Relaxed structures from a DFT study of O at the coincidence interface of Rh(111) with O-terminated α-quartz SiO2(0001)

They can include metastable forms and reference structures, such as a clean host or a free molecule. Learned potentials proposed many of the starting structures, and made any amorphous part.

A periodic cell (O49Rh92Si20), relaxed in r2SCAN with the first 25 atoms held:
161
Lattice="9.4058 2.3273 0 -6.7184 6.982 0 1.2485 0.1723 25.9086" pbc="T T T"
Si 6.759 2.801 22.11
Si -1.368 5.138 22.058
Si 3.538 5.823 22.062
Si 2.086 1.313 22.208
O 3.373 4.377 22.746
O -1.417 3.805 22.944
O 6.399 4.162 22.872
O -1.533 6.417 23.088
O -4.511 6.906 23.083
O 6.554 1.607 23.213
O 1.36 2.375 23.244
O 3.611 6.901 23.314
Rh -2.983 6.443 24.559
Rh 3.714 4.147 24.734
Rh -0.254 1.803 24.829
Rh 5.121 1.808 24.815
Rh 1.062 4.144 24.845
Rh 6.403 4.155 24.824
Rh -0.327 6.392 24.82
Rh 5.032 6.444 24.834
Rh 1.053 8.769 24.837
Rh 3.719 8.832 24.817
Rh 2.431 1.874 24.937
Rh -1.655 4.065 24.865
Rh 2.333 6.461 24.858
Rh 2.509 0.879 1.047
Rh 3.826 3.209 1.037
Rh 6.521 3.218 1.038
Rh -0.216 5.525 1.03
Rh 5.141 5.535 1.046
Rh 1.155 7.872 1.047
Rh -0.19 0.862 1.105
Rh -1.561 3.21 1.102
Rh 1.16 3.216 1.11
Rh -2.921 5.534 1.051
Rh 2.48 5.529 1.112
Rh -1.545 7.847 1.118
Rh 3.845 7.867 1.058
Rh 7.861 2.415 3.241
Rh -4.235 4.761 3.238
Rh -0.2 2.422 3.267
Rh 2.489 2.421 3.255
Rh 5.181 2.419 3.276
Rh -1.557 4.744 3.271
Rh 3.831 4.747 3.256
Rh 6.522 4.743 3.257
Rh 1.139 4.757 3.268
Rh -5.573 7.074 3.259
Rh -2.879 7.076 3.287
Rh -0.204 7.069 3.254
Rh 2.485 7.072 3.288
Rh -2.9 3.985 5.444
Rh -0.198 3.99 5.449
Rh 1.149 1.659 5.46
Rh 3.832 1.658 5.469
Rh 6.516 1.655 5.461
Rh 2.489 3.985 5.459
Rh 5.171 3.985 5.454
Rh 7.867 3.979 5.451
Rh -4.237 6.313 5.467
Rh -1.542 6.308 5.461
Rh 1.154 6.317 5.466
Rh 3.826 6.313 5.466
Rh 2.489 8.64 5.465
Rh -1.554 3.23 7.617
Rh 6.538 3.226 7.639
Rh -0.186 5.551 7.634
Rh 5.177 5.552 7.628
Rh -0.199 0.897 7.654
Rh 2.478 0.888 7.66
Rh 1.131 3.226 7.657
Rh 3.83 3.221 7.665
Rh -2.887 5.541 7.661
Rh 2.489 5.541 7.7
Rh -1.534 7.872 7.665
Rh 1.16 7.876 7.659
Rh 3.829 7.873 7.689
Rh -0.226 2.43 9.821
Rh 2.487 2.443 9.82
Rh 5.176 2.452 9.807
Rh -1.529 4.727 9.838
Rh 6.507 4.742 9.836
Rh -2.889 7.095 9.814
Rh -0.19 7.086 9.808
Rh 5.181 7.109 9.834
Rh 7.857 2.414 9.885
Rh 1.175 4.769 9.893
Rh 3.81 4.77 9.864
Rh -5.569 7.083 9.882
Rh 2.499 7.09 9.934
Rh 3.882 1.689 11.946
Rh 1.04 1.751 11.95
Rh -2.857 3.995 11.937
Rh -1.522 6.265 11.906
Rh 6.488 1.689 11.991
Rh -0.188 4.022 12.026
Rh 5.182 3.996 11.961
Rh 7.86 4.002 12.017
Rh 3.883 6.386 12.034
Rh 1.092 6.415 12.075
Rh 2.48 8.656 12.053
Rh 2.476 4.122 12.181
Rh -4.19 6.277 12.238
O 2.404 1.073 13.066
O 5.533 5.888 13.65
O 3.946 3.64 13.716
O 5.189 1.385 13.793
O 1.157 4.068 13.789
O 7.984 4.076 13.98
O 2.695 8.768 13.991
O 0.447 6.586 14.145
O -3.626 6.08 14.363
Rh -1.591 6.468 14.365
Si 4.458 2.529 14.772
Si 8.919 3.074 14.84
Si 1.22 5.327 14.837
Si -3.52 4.535 14.88
O -1.9 4.605 15.333
O 2.697 5.819 15.266
O 0.763 1.588 15.457
O 3.372 1.771 15.692
O 5.579 3.173 15.727
O 8.105 2.511 16.128
O 0.498 4.871 16.224
O 5.081 6.39 16.18
Si 1.986 1.484 16.486
Si 3.56 6.03 16.617
Si -0.997 4.589 16.736
Si 6.649 2.568 16.779
O -4.773 7.026 17.233
O -0.538 8.059 17.185
O -1.196 3.142 17.372
O 3.5 4.673 17.473
O 3.056 7.251 17.542
O 1.877 2.592 17.656
O -1.457 5.741 17.777
O 6.646 3.491 18.098
Si 3.771 8.49 18.306
Si -0.955 7.144 18.446
Si 2.593 3.777 18.467
Si 7.339 4.853 18.595
O 9.3 2.338 19.023
O 6.202 5.899 18.996
O 1.423 4.632 19.165
O -2.15 7.829 19.289
O 0.317 6.946 19.424
O 4.762 7.989 19.473
O 3.575 3.243 19.617
O -1.084 2.272 19.849
Si 1.061 5.77 20.247
Si 5.691 6.879 20.164
Si 9.113 3.272 20.331
Si 4.373 2.064 20.354
O 5.816 2.591 20.819
O 1.18 1.273 20.879
O -2.481 5.277 20.9
O 2.369 6.288 21.028
O 4.903 5.987 21.233
O 0.076 5.185 21.362
O 8.279 2.628 21.552
O 3.576 1.613 21.681

A periodic cell (O49Rh92Si20), relaxed in r2SCAN with the first 25 atoms held:
161
Lattice="9.4058 2.3273 0 -6.7184 6.982 0 1.2485 0.1723 25.9086" pbc="T T T"
Si 6.759 2.801 22.11
Si -1.368 5.138 22.058
Si 3.538 5.823 22.062
Si 2.086 1.313 22.208
O 3.373 4.377 22.746
O -1.417 3.805 22.944
O 6.399 4.162 22.872
O -1.533 6.417 23.088
O -4.511 6.906 23.083
O 6.554 1.607 23.213
O 1.36 2.375 23.244
O 3.611 6.901 23.314
Rh -2.983 6.443 24.559
Rh 3.714 4.147 24.734
Rh -0.254 1.803 24.829
Rh 5.121 1.808 24.815
Rh 1.062 4.144 24.845
Rh 6.403 4.155 24.824
Rh -0.327 6.392 24.82
Rh 5.032 6.444 24.834
Rh 1.053 8.769 24.837
Rh 3.719 8.832 24.817
Rh 2.431 1.874 24.937
Rh -1.655 4.065 24.865
Rh 2.333 6.461 24.858
Rh 2.511 0.873 1.045
Rh 3.827 3.203 1.035
Rh 6.524 3.213 1.037
Rh -0.216 5.52 1.03
Rh 5.144 5.529 1.048
Rh 1.157 7.867 1.046
Rh -0.189 0.855 1.104
Rh -1.559 3.202 1.103
Rh 1.16 3.209 1.111
Rh -2.92 5.525 1.051
Rh 2.481 5.522 1.112
Rh -1.543 7.839 1.117
Rh 3.847 7.86 1.06
Rh 7.865 2.403 3.242
Rh -4.233 4.748 3.24
Rh -0.196 2.41 3.264
Rh 2.493 2.408 3.258
Rh 5.184 2.405 3.269
Rh -1.552 4.728 3.273
Rh 1.143 4.745 3.267
Rh 3.834 4.732 3.254
Rh 6.523 4.729 3.263
Rh -5.57 7.062 3.258
Rh -2.875 7.061 3.284
Rh -0.201 7.056 3.253
Rh 2.488 7.06 3.289
Rh 5.177 3.964 5.447
Rh 1.152 1.641 5.463
Rh 3.832 1.635 5.469
Rh 6.525 1.639 5.456
Rh -2.89 3.958 5.454
Rh -0.195 3.966 5.453
Rh 2.49 3.965 5.458
Rh 7.87 3.961 5.454
Rh -4.231 6.29 5.463
Rh -1.535 6.286 5.459
Rh 1.159 6.298 5.462
Rh 3.834 6.292 5.466
Rh 2.497 8.621 5.466
Rh 3.831 3.195 7.644
Rh -2.867 5.509 7.641
Rh -0.175 5.528 7.634
Rh 5.182 5.522 7.637
Rh -0.195 0.868 7.655
Rh 2.485 0.868 7.662
Rh -1.525 3.186 7.653
Rh 1.144 3.199 7.669
Rh 6.53 3.191 7.654
Rh 2.49 5.511 7.694
Rh -1.531 7.844 7.65
Rh 3.831 7.844 7.681
Rh 1.159 7.852 7.659
Rh 5.169 2.422 9.78
Rh -1.502 4.701 9.838
Rh 3.809 4.735 9.833
Rh 6.512 4.72 9.832
Rh -5.558 7.053 9.837
Rh -2.879 7.052 9.789
Rh -0.176 7.062 9.813
Rh 5.196 7.07 9.804
Rh -0.193 2.399 9.858
Rh 2.475 2.4 9.9
Rh 7.863 2.404 9.89
Rh 1.181 4.735 9.889
Rh 2.5 7.06 9.936
Rh 3.842 1.592 11.912
Rh -2.812 3.98 11.93
Rh 5.167 3.958 11.944
Rh -1.541 6.26 11.902
Rh 1.167 1.586 12.032
Rh 6.456 1.701 11.976
Rh -0.161 4.006 12.031
Rh 7.822 4.025 12.039
Rh -4.165 6.304 12.04
Rh 3.978 6.291 12.035
Rh 1.062 6.394 12.144
Rh 2.475 8.734 12.082
Rh 2.478 3.945 12.228
O 2.613 7.097 13.108
O 5.48 5.977 13.625
O 0.471 0.407 13.73
O 4.995 1.408 13.722
O 3.923 3.734 13.738
O 1.097 4.075 13.812
O 7.863 4.393 14.011
O 0.296 6.575 14.21
O -3.761 6.206 14.251
Rh -1.727 6.521 14.35
Si 4.353 2.556 14.755
Si 8.904 3.48 14.823
Si -3.651 4.676 14.834
Si 1.098 5.319 14.882
O -2.055 4.728 15.366
O 2.564 5.785 15.354
O 3.198 1.844 15.623
O 5.521 3.084 15.716
O 0.571 1.931 15.752
O 8.088 2.476 15.828
O 4.95 6.508 16.126
O 0.368 4.874 16.256
Si 1.905 1.587 16.574
Si 3.484 6.053 16.642
Si 6.703 2.51 16.659
Si -1.135 4.661 16.756
O -0.416 8.002 17.14
O -4.881 7.06 17.168
O -1.319 3.206 17.358
O 3.535 4.697 17.505
O 2.985 7.261 17.586
O 1.987 2.574 17.836
O -1.546 5.805 17.823
O 6.747 3.428 17.986
Si 3.756 8.499 18.296
Si -0.963 7.203 18.44
Si 2.633 3.853 18.549
Si 7.302 4.817 18.571
O 9.305 2.333 19.047
O 6.121 5.795 19.017
O 1.42 4.72 19.146
O -2.164 7.989 19.189
O 4.818 7.995 19.399
O 0.247 6.987 19.488
O 3.592 3.398 19.749
O -1.097 2.264 19.812
Si 5.696 6.868 20.142
Si 9.11 3.286 20.336
Si 1.043 5.815 20.269
Si 4.37 2.131 20.358
O 5.833 2.599 20.811
O 1.176 1.296 20.88
O -2.449 5.252 20.856
O 2.367 6.314 21.038
O 4.9 6.037 21.249
O 0.091 5.184 21.387
O 8.283 2.645 21.561
O 3.577 1.595 21.657

A periodic cell (O49Rh92Si20), relaxed in r2SCAN with the first 25 atoms held:
161
Lattice="9.4058 2.3273 0 -6.7184 6.982 0 1.2485 0.1723 25.9086" pbc="T T T"
Si 6.759 2.801 22.11
Si -1.368 5.138 22.058
Si 3.538 5.823 22.062
Si 2.086 1.313 22.208
O 3.373 4.377 22.746
O -1.417 3.805 22.944
O 6.399 4.162 22.872
O -1.533 6.417 23.088
O -4.511 6.906 23.083
O 6.554 1.607 23.213
O 1.36 2.375 23.244
O 3.611 6.901 23.314
Rh -2.983 6.443 24.559
Rh 3.714 4.147 24.734
Rh -0.254 1.803 24.829
Rh 5.121 1.808 24.815
Rh 1.062 4.144 24.845
Rh 6.403 4.155 24.824
Rh -0.327 6.392 24.82
Rh 5.032 6.444 24.834
Rh 1.053 8.769 24.837
Rh 3.719 8.832 24.817
Rh 2.431 1.874 24.937
Rh -1.655 4.065 24.865
Rh 2.333 6.461 24.858
Rh 2.512 0.866 1.042
Rh 3.83 3.197 1.035
Rh 6.524 3.208 1.036
Rh -0.212 5.515 1.03
Rh 5.146 5.523 1.046
Rh 1.158 7.861 1.046
Rh -0.187 0.85 1.104
Rh -1.557 3.198 1.102
Rh 1.162 3.205 1.11
Rh -2.917 5.521 1.052
Rh 2.484 5.516 1.112
Rh -1.541 7.833 1.117
Rh 3.848 7.854 1.059
Rh 7.868 2.394 3.238
Rh -4.229 4.738 3.237
Rh -0.193 2.401 3.265
Rh 2.497 2.398 3.252
Rh 5.188 2.396 3.273
Rh -1.549 4.72 3.273
Rh 1.146 4.735 3.268
Rh 3.837 4.723 3.255
Rh 6.528 4.721 3.259
Rh -0.197 7.046 3.254
Rh 2.492 7.049 3.287
Rh -5.565 7.052 3.256
Rh -2.871 7.051 3.285
Rh 1.159 1.626 5.455
Rh 3.843 1.624 5.464
Rh 6.53 1.625 5.455
Rh -2.889 3.945 5.454
Rh 5.183 3.948 5.452
Rh 7.874 3.947 5.453
Rh -0.189 3.954 5.452
Rh 2.5 3.95 5.457
Rh -4.222 6.279 5.461
Rh -1.527 6.272 5.465
Rh 1.164 6.283 5.463
Rh 3.839 6.276 5.461
Rh 2.5 8.606 5.461
Rh 2.492 0.838 7.649
Rh -0.184 0.85 7.647
Rh -1.528 3.175 7.641
Rh 6.544 3.176 7.65
Rh -2.868 5.488 7.648
Rh -0.168 5.507 7.642
Rh 5.188 5.503 7.635
Rh 1.149 3.184 7.652
Rh 3.837 3.174 7.662
Rh 2.5 5.493 7.7
Rh -1.525 7.825 7.661
Rh 1.169 7.834 7.652
Rh 3.836 7.817 7.666
Rh -0.195 2.401 9.83
Rh 2.506 2.385 9.823
Rh 5.194 2.411 9.797
Rh -1.505 4.683 9.845
Rh 6.53 4.699 9.848
Rh -5.557 7.01 9.842
Rh -2.873 7.034 9.796
Rh -0.172 7.047 9.811
Rh 5.192 7.045 9.815
Rh 7.884 2.379 9.877
Rh 1.193 4.722 9.907
Rh 3.826 4.716 9.859
Rh 2.508 7.029 9.925
Rh 1.085 1.566 11.908
Rh 3.905 1.576 11.943
Rh -2.833 3.949 11.942
Rh -1.524 6.244 11.911
Rh 6.516 1.681 11.969
Rh 5.183 3.964 11.964
Rh 7.89 3.974 12.039
Rh 3.889 6.327 12.027
Rh -0.155 3.997 12.051
Rh -4.179 6.275 12.06
Rh 1.124 6.393 12.073
Rh 2.517 8.615 12.055
Rh 2.513 4.084 12.452
O 2.427 2.127 13.088
O 5.483 6.065 13.632
O 5.109 1.483 13.743
O 4.093 3.877 13.838
O 1.019 4.175 13.867
O 7.968 4.035 14
O 2.758 8.775 13.996
O 0.385 6.712 14.16
O -3.699 6.284 14.265
Rh -1.655 6.592 14.348
Si 4.477 2.629 14.802
Si 8.949 3.066 14.848
Si -3.619 4.749 14.842
Si 1.114 5.455 14.888
O -2.01 4.769 15.346
O 2.602 5.903 15.304
O 0.778 1.612 15.453
O 3.387 1.865 15.717
O 5.655 3.153 15.749
O 4.991 6.558 16.132
O 8.166 2.485 16.152
O 0.39 4.997 16.267
Si 1.993 1.54 16.493
Si 3.512 6.11 16.62
Si -1.105 4.674 16.748
Si 6.71 2.544 16.806
O -4.761 7.078 17.244
O -0.499 8.042 17.211
O -1.275 3.196 17.326
O 3.508 4.73 17.451
O 3.026 7.301 17.59
O 1.868 2.654 17.657
O -1.546 5.778 17.844
O 6.689 3.48 18.117
Si 3.779 8.54 18.317
Si 2.598 3.842 18.458
Si -0.986 7.173 18.482
Si 7.328 4.878 18.583
O 9.309 2.393 19.022
O 6.167 5.895 18.993
O 1.424 4.703 19.141
O -2.187 7.901 19.274
O 0.261 6.974 19.489
O 4.771 8.022 19.477
O 3.565 3.312 19.625
O -1.068 2.332 19.827
Si 5.685 6.893 20.16
Si 9.111 3.324 20.326
Si 1.049 5.794 20.264
Si 4.354 2.12 20.356
O 5.806 2.616 20.823
O 1.179 1.303 20.882
O -2.473 5.277 20.891
O 2.361 6.304 21.044
O 4.899 6.004 21.233
O 0.084 5.166 21.374
O 8.274 2.662 21.535
O 3.57 1.636 21.68

A periodic cell (O49Rh92Si20), relaxed in r2SCAN with the first 25 atoms held:
161
Lattice="9.4058 2.3273 0 -6.7184 6.982 0 1.2485 0.1723 25.9086" pbc="T T T"
Si 6.759 2.801 22.11
Si -1.368 5.138 22.058
Si 3.538 5.823 22.062
Si 2.086 1.313 22.208
O 3.373 4.377 22.746
O -1.417 3.805 22.944
O 6.399 4.162 22.872
O -1.533 6.417 23.088
O -4.511 6.906 23.083
O 6.554 1.607 23.213
O 1.36 2.375 23.244
O 3.611 6.901 23.314
Rh -2.983 6.443 24.559
Rh 3.714 4.147 24.734
Rh -0.254 1.803 24.829
Rh 5.121 1.808 24.815
Rh 1.062 4.144 24.845
Rh 6.403 4.155 24.824
Rh -0.327 6.392 24.82
Rh 5.032 6.444 24.834
Rh 1.053 8.769 24.837
Rh 3.719 8.832 24.817
Rh 2.431 1.874 24.937
Rh -1.655 4.065 24.865
Rh 2.333 6.461 24.858
Rh 2.514 0.878 1.045
Rh 3.831 3.209 1.035
Rh 6.526 3.217 1.037
Rh -2.916 5.53 1.049
Rh -0.211 5.525 1.029
Rh 5.147 5.533 1.045
Rh 1.162 7.871 1.045
Rh -0.186 0.86 1.102
Rh -1.556 3.208 1.101
Rh 1.165 3.215 1.107
Rh 2.486 5.527 1.111
Rh -1.538 7.845 1.115
Rh 3.851 7.864 1.059
Rh 7.872 2.413 3.239
Rh -4.226 4.758 3.236
Rh -0.188 2.42 3.26
Rh 2.5 2.417 3.252
Rh 5.191 2.416 3.27
Rh -1.545 4.739 3.268
Rh 3.842 4.744 3.256
Rh 6.533 4.74 3.259
Rh 1.15 4.754 3.265
Rh -5.563 7.071 3.256
Rh -2.867 7.071 3.279
Rh -0.193 7.066 3.254
Rh 2.496 7.07 3.287
Rh -2.882 3.972 5.45
Rh -0.187 3.983 5.448
Rh 5.189 3.981 5.45
Rh 1.16 1.656 5.456
Rh 3.845 1.658 5.456
Rh 6.538 1.656 5.453
Rh 2.503 3.982 5.454
Rh 7.881 3.976 5.454
Rh -4.219 6.306 5.459
Rh -1.518 6.303 5.452
Rh 1.173 6.312 5.461
Rh 3.844 6.304 5.463
Rh 2.508 8.635 5.464
Rh -0.179 0.886 7.649
Rh 2.495 0.882 7.647
Rh 1.157 3.217 7.647
Rh 6.545 3.211 7.65
Rh -2.845 5.54 7.621
Rh -0.162 5.549 7.635
Rh 5.201 5.549 7.635
Rh -1.527 7.87 7.637
Rh -1.509 3.205 7.65
Rh 3.835 3.21 7.654
Rh 2.508 5.538 7.702
Rh 1.172 7.872 7.654
Rh 3.854 7.868 7.68
Rh -0.178 2.424 9.845
Rh 2.519 2.435 9.847
Rh 5.202 2.452 9.781
Rh -1.489 4.717 9.833
Rh 6.542 4.737 9.844
Rh 3.845 4.764 9.836
Rh -2.867 7.08 9.781
Rh -0.173 7.084 9.806
Rh 5.225 7.095 9.799
Rh 7.884 2.413 9.882
Rh 1.199 4.757 9.887
Rh -5.546 7.072 9.877
Rh 2.521 7.075 9.93
Rh 3.863 1.63 11.9
Rh -2.781 3.985 11.933
Rh -1.557 6.272 11.886
Rh 1.195 1.657 11.953
Rh 6.491 1.731 11.976
Rh -0.155 4.002 12.043
Rh 5.2 3.989 11.959
Rh 7.891 4.002 12.038
Rh 4.057 6.454 12.007
Rh 2.527 8.701 12.029
Rh -4.183 6.381 12.087
Rh 0.983 6.48 12.079
Rh 2.521 3.879 12.325
O 2.547 5.772 12.936
O 5.493 6.025 13.614
O 5.052 1.414 13.707
O 3.995 3.737 13.803
O 1.019 4 13.829
O 7.957 4.05 14.002
O 2.688 8.759 13.977
O 0.316 6.575 14.165
O -3.761 6.253 14.27
Rh -1.707 6.527 14.337
Si 4.45 2.543 14.785
Si 8.915 3.056 14.843
Si -3.676 4.714 14.841
Si 1.104 5.309 14.849
O 0.777 1.57 15.425
O -2.077 4.73 15.355
O 2.513 5.816 15.429
O 3.356 1.782 15.688
O 5.623 3.096 15.721
O 4.927 6.517 16.118
O 8.14 2.484 16.156
O 0.34 4.837 16.205
Si 1.972 1.488 16.49
Si -1.145 4.604 16.732
Si 3.477 6.054 16.679
Si 6.676 2.511 16.797
O -4.796 7.029 17.239
O -0.513 8.001 17.192
O -1.341 3.132 17.314
O 3.541 4.678 17.512
O 1.873 2.607 17.65
O 3.016 7.249 17.657
O -1.533 5.727 17.832
O 6.628 3.438 18.116
Si 3.765 8.509 18.343
Si 2.593 3.786 18.477
Si -0.98 7.126 18.467
Si 7.276 4.834 18.585
O 9.301 2.378 19.037
O 6.133 5.872 18.996
O 1.413 4.649 19.149
O -2.17 7.858 19.276
O 0.276 6.937 19.463
O 4.779 8.027 19.499
O 3.543 3.25 19.651
O -1.107 2.302 19.821
Si 5.686 6.884 20.167
Si 9.105 3.319 20.333
Si 1.055 5.764 20.256
Si 4.365 2.073 20.362
O 5.811 2.595 20.822
O 1.173 1.318 20.881
O -2.458 5.263 20.877
O 2.373 6.284 21.022
O 4.91 6.006 21.253
O 0.091 5.168 21.384
O 8.279 2.658 21.55
O 3.581 1.599 21.689

A periodic cell (O49Rh92Si20), relaxed in r2SCAN with the first 25 atoms held:
161
Lattice="9.4058 2.3273 0 -6.7184 6.982 0 1.2485 0.1723 25.9086" pbc="T T T"
Si 6.759 2.801 22.11
Si -1.368 5.138 22.058
Si 3.538 5.823 22.062
Si 2.086 1.313 22.208
O 3.373 4.377 22.746
O -1.417 3.805 22.944
O 6.399 4.162 22.872
O -1.533 6.417 23.088
O -4.511 6.906 23.083
O 6.554 1.607 23.213
O 1.36 2.375 23.244
O 3.611 6.901 23.314
Rh -2.983 6.443 24.559
Rh 3.714 4.147 24.734
Rh -0.254 1.803 24.829
Rh 5.121 1.808 24.815
Rh 1.062 4.144 24.845
Rh 6.403 4.155 24.824
Rh -0.327 6.392 24.82
Rh 5.032 6.444 24.834
Rh 1.053 8.769 24.837
Rh 3.719 8.832 24.817
Rh 2.431 1.874 24.937
Rh -1.655 4.065 24.865
Rh 2.333 6.461 24.858
Rh 2.502 0.865 1.044
Rh 3.82 3.197 1.036
Rh 6.515 3.206 1.039
Rh -0.224 5.514 1.029
Rh 5.137 5.522 1.048
Rh 1.148 7.861 1.047
Rh -0.198 0.848 1.105
Rh -1.568 3.196 1.104
Rh 1.15 3.201 1.113
Rh -2.928 5.519 1.053
Rh 2.471 5.515 1.114
Rh -1.552 7.832 1.119
Rh 3.837 7.852 1.063
Rh 7.847 2.389 3.243
Rh -4.252 4.734 3.242
Rh -0.215 2.396 3.266
Rh 2.474 2.397 3.257
Rh 5.165 2.392 3.275
Rh -1.571 4.714 3.274
Rh 1.124 4.731 3.27
Rh 3.816 4.72 3.253
Rh 6.504 4.714 3.269
Rh -5.588 7.049 3.26
Rh -2.893 7.048 3.286
Rh -0.219 7.043 3.254
Rh 2.47 7.045 3.292
Rh 1.123 1.617 5.463
Rh 3.803 1.615 5.47
Rh 6.496 1.62 5.458
Rh -2.917 3.939 5.457
Rh -0.224 3.947 5.451
Rh 2.461 3.945 5.464
Rh 5.152 3.943 5.458
Rh 7.845 3.939 5.458
Rh -4.256 6.272 5.467
Rh -1.566 6.266 5.462
Rh 1.13 6.279 5.465
Rh 3.808 6.271 5.47
Rh 2.469 8.6 5.468
Rh 3.789 3.179 7.64
Rh -0.215 5.493 7.628
Rh 5.148 5.5 7.638
Rh -0.228 0.84 7.662
Rh 2.448 0.842 7.662
Rh -1.561 3.156 7.657
Rh 1.104 3.175 7.668
Rh 6.5 3.164 7.67
Rh -2.909 5.48 7.656
Rh 2.451 5.492 7.703
Rh -1.569 7.818 7.654
Rh 1.13 7.82 7.656
Rh 3.793 7.818 7.69
Rh 5.111 2.402 9.775
Rh -1.558 4.657 9.841
Rh 3.761 4.712 9.844
Rh -2.929 7.024 9.791
Rh -0.223 7.021 9.783
Rh 5.144 7.037 9.819
Rh -0.238 2.364 9.862
Rh 2.426 2.376 9.887
Rh 7.814 2.366 9.891
Rh 1.133 4.706 9.916
Rh 6.467 4.683 9.855
Rh -5.605 7.025 9.859
Rh 2.462 7.047 9.963
Rh 3.749 1.566 11.906
Rh 6.323 1.569 11.942
Rh -2.902 3.944 11.944
Rh 5.095 3.945 11.941
Rh -1.588 6.214 11.891
Rh 1.142 1.563 12.027
Rh -0.217 3.956 12.042
Rh 1.06 6.346 12.049
Rh 3.841 6.303 12.042
Rh 7.789 4.051 12.13
Rh -4.217 6.251 12.07
Rh 2.433 3.979 12.247
Rh 2.56 8.562 12.201
O 7.666 2.296 13.046
O 4.936 1.368 13.701
O 3.901 3.703 13.744
O 5.46 5.968 13.666
O 0.605 0.422 13.758
O 1.152 4.1 13.838
O -1.29 2.308 14.048
O 0.377 6.615 14.113
O -3.696 6.188 14.277
Rh -1.678 6.501 14.335
Si -0.368 1.239 14.827
Si 4.393 2.545 14.756
Si 1.177 5.396 14.836
Si -3.59 4.656 14.861
O 2.642 5.94 15.259
O -1.986 4.716 15.379
O 5.63 3.098 15.61
O 3.325 1.835 15.73
O 0.713 1.988 15.764
O 8.197 2.592 15.842
O 0.456 4.985 16.231
O 5.016 6.516 16.169
Si 1.995 1.593 16.632
Si 6.786 2.591 16.624
Si 3.516 6.095 16.61
Si -1.039 4.728 16.752
O -0.315 8.094 17.149
O -4.842 7.062 17.2
O -1.171 3.299 17.43
O 3.492 4.704 17.42
O 3.009 7.276 17.583
O -1.489 5.899 17.772
O 2.03 2.564 17.907
O 6.763 3.554 17.917
Si 3.757 8.517 18.311
Si -0.915 7.286 18.419
Si 2.65 3.894 18.543
Si 7.351 4.898 18.567
O 9.291 2.361 19.032
O 6.16 5.875 18.991
O 4.577 1.078 19.145
O 1.437 4.768 19.129
O 4.785 8.018 19.446
O 0.257 7.033 19.504
O 3.635 3.479 19.742
O 8.29 4.603 19.846
Si 5.689 6.889 20.152
Si 4.371 2.175 20.339
Si 9.1 3.292 20.341
Si 1.041 5.841 20.267
O 5.837 2.612 20.81
O 1.165 1.292 20.888
O -2.47 5.276 20.881
O 2.357 6.326 21.057
O 4.895 6.017 21.23
O 0.078 5.181 21.359
O 3.563 1.614 21.621
O 8.282 2.633 21.563
